Relaxed structures: Pmna PdP2O6(010) on F-43m CdSe(110)

1 cell of PdP2O6(010) on 2 of CdSe(110), with [001] along [1-10]; the film is strained by +4.2% and −2.6% in the plane and +0.8% along its normal. The learned potential PET-MAD placed the film on the substrate, for up to three pairs of terminations. DFT then relaxed up to 6 Å on each side of the interface, with the rest of the substrate held and the rest of the film rigid, and the same atoms of each slab alone.

The strained slab of Pmna PdP2O6(010) alone (60 O, 20 P and 10 Pd atoms), relaxed in r2SCAN+rVV10:
90
Lattice="4.3211 0 0 0 12.2218 0 0 0 38.4" pbc="T T F"
O 2.546 5.812 6.991
O 0.151 4.215 7.591
O 2.334 3.377 7.94
P 3.043 4.852 7.957
O 0.532 1.598 8.085
P 0.874 3.037 8.362
O 3.154 5.27 9.43
O 0.67 3.239 9.864
Pd 0.402 1.337 10.243
Pd 2.166 6.745 10.28
O 0.235 11.611 11.002
O 1.195 8.218 11.253
O 1.165 5.499 11.466
O 2.91 9.938 11.676
O 2.89 3.724 11.962
O 0.373 1.819 12.138
P 3.982 10.993 12.23
P 1.828 9.015 12.372
P 1.847 4.77 12.59
P 3.929 2.886 12.84
O 0.743 10.024 12.926
O 0.691 3.959 13.323
O 3.331 11.744 13.352
O 2.48 8.319 13.528
O 2.616 5.513 13.639
O 3.109 2.375 13.984
Pd 3.986 0.796 14.823
Pd 1.819 6.908 14.828
O 0.435 2.175 16.024
O 1.054 5.517 16.02
O 1.048 8.299 16.015
O 0.436 11.621 16.001
O 2.912 3.854 16.384
O 2.908 9.955 16.376
P 3.987 2.904 17.078
P 1.829 4.796 17.077
P 1.822 9.018 17.072
P 3.986 10.906 17.065
O 0.752 3.845 17.768
O 0.747 9.968 17.766
O 3.212 2.192 18.14
O 2.596 5.521 18.135
O 2.589 8.293 18.129
O 3.215 11.64 18.115
Pd 3.986 0.796 19.316
Pd 1.819 6.908 19.321
O 0.435 2.175 20.517
O 1.054 5.517 20.512
O 1.048 8.299 20.508
O 0.436 11.621 20.494
O 2.912 3.854 20.876
O 2.908 9.955 20.869
P 3.987 2.904 21.571
P 1.829 4.796 21.57
P 1.822 9.018 21.565
P 3.986 10.906 21.558
O 0.752 3.845 22.261
O 0.747 9.968 22.259
O 3.212 2.192 22.632
O 2.596 5.521 22.627
O 2.589 8.293 22.622
O 3.215 11.64 22.607
Pd 3.986 0.796 23.809
Pd 1.819 6.908 23.813
O 0.435 2.175 25.009
O 1.054 5.517 25.005
O 1.048 8.299 25
O 0.436 11.621 24.987
O 2.9 9.957 25.337
O 2.913 3.855 25.41
P 3.982 10.9 26.041
P 3.994 2.894 26.096
P 1.826 4.811 26.089
P 1.818 9.026 26.055
O 0.737 9.965 26.747
O 0.754 3.852 26.774
O 2.613 8.313 27.111
O 3.189 11.638 27.08
O 3.293 2.199 27.219
O 2.532 5.53 27.195
Pd 4.084 0.69 28.369
Pd 1.769 7.001 28.385
O 0.546 11.365 29.235
O 1.017 8.485 29.372
O 2.932 9.969 29.972
P 4.067 10.961 30.507
P 1.82 8.994 30.602
O 0.773 10.012 31.278
O 3.531 12.102 31.251
O 2.386 7.982 31.481
